Relaxed crystal structures

NbP2 (C2/m), relaxed in r2SCAN:
{"group": "C2/m", "cell": {"a": 8.873, "b": 3.294, "c": 7.558, "beta": 119.05}, "sites": [["Nb", "4i", 0.1598, 0, 0.2008], ["P", "4i", 0.4032, 0, 0.0988], ["P", "4i", 0.1332, 0, 0.5265]]}

NbSi2 (Fddd), relaxed in r2SCAN:
{"group": "Fddd", "origin": 1, "cell": {"a": 8.503, "b": 4.794, "c": 8.639}, "sites": [["Nb", "8a", 0, 0, 0], ["Si", "16e", 0.3486, 0, 0]]}

NbW2 (I4/mmm), relaxed in r2SCAN:
{"group": "I4/mmm", "cell": {"a": 3.202, "c": 9.661}, "sites": [["Nb", "2a", 0, 0, 0], ["W", "4e", 0, 0, 0.3296]]}

NbP2 (Cmc21), relaxed in r2SCAN:
{"group": "Cmc2_1", "cell": {"a": 3.322, "b": 11.529, "c": 5.086}, "sites": [["Nb", "4a", 0, 0.0897, 0], ["P", "4a", 0, 0.3008, 0.8087], ["P", "4a", 0, 0.4266, 0.1228]]}

NbP2 (C2/m), relaxed in PBEsol:
{"group": "C2/m", "cell": {"a": 8.817, "b": 3.241, "c": 7.495, "beta": 118.93}, "sites": [["Nb", "4i", 0.1592, 0, 0.2], ["P", "4i", 0.4028, 0, 0.1013], ["P", "4i", 0.1344, 0, 0.5259]]}
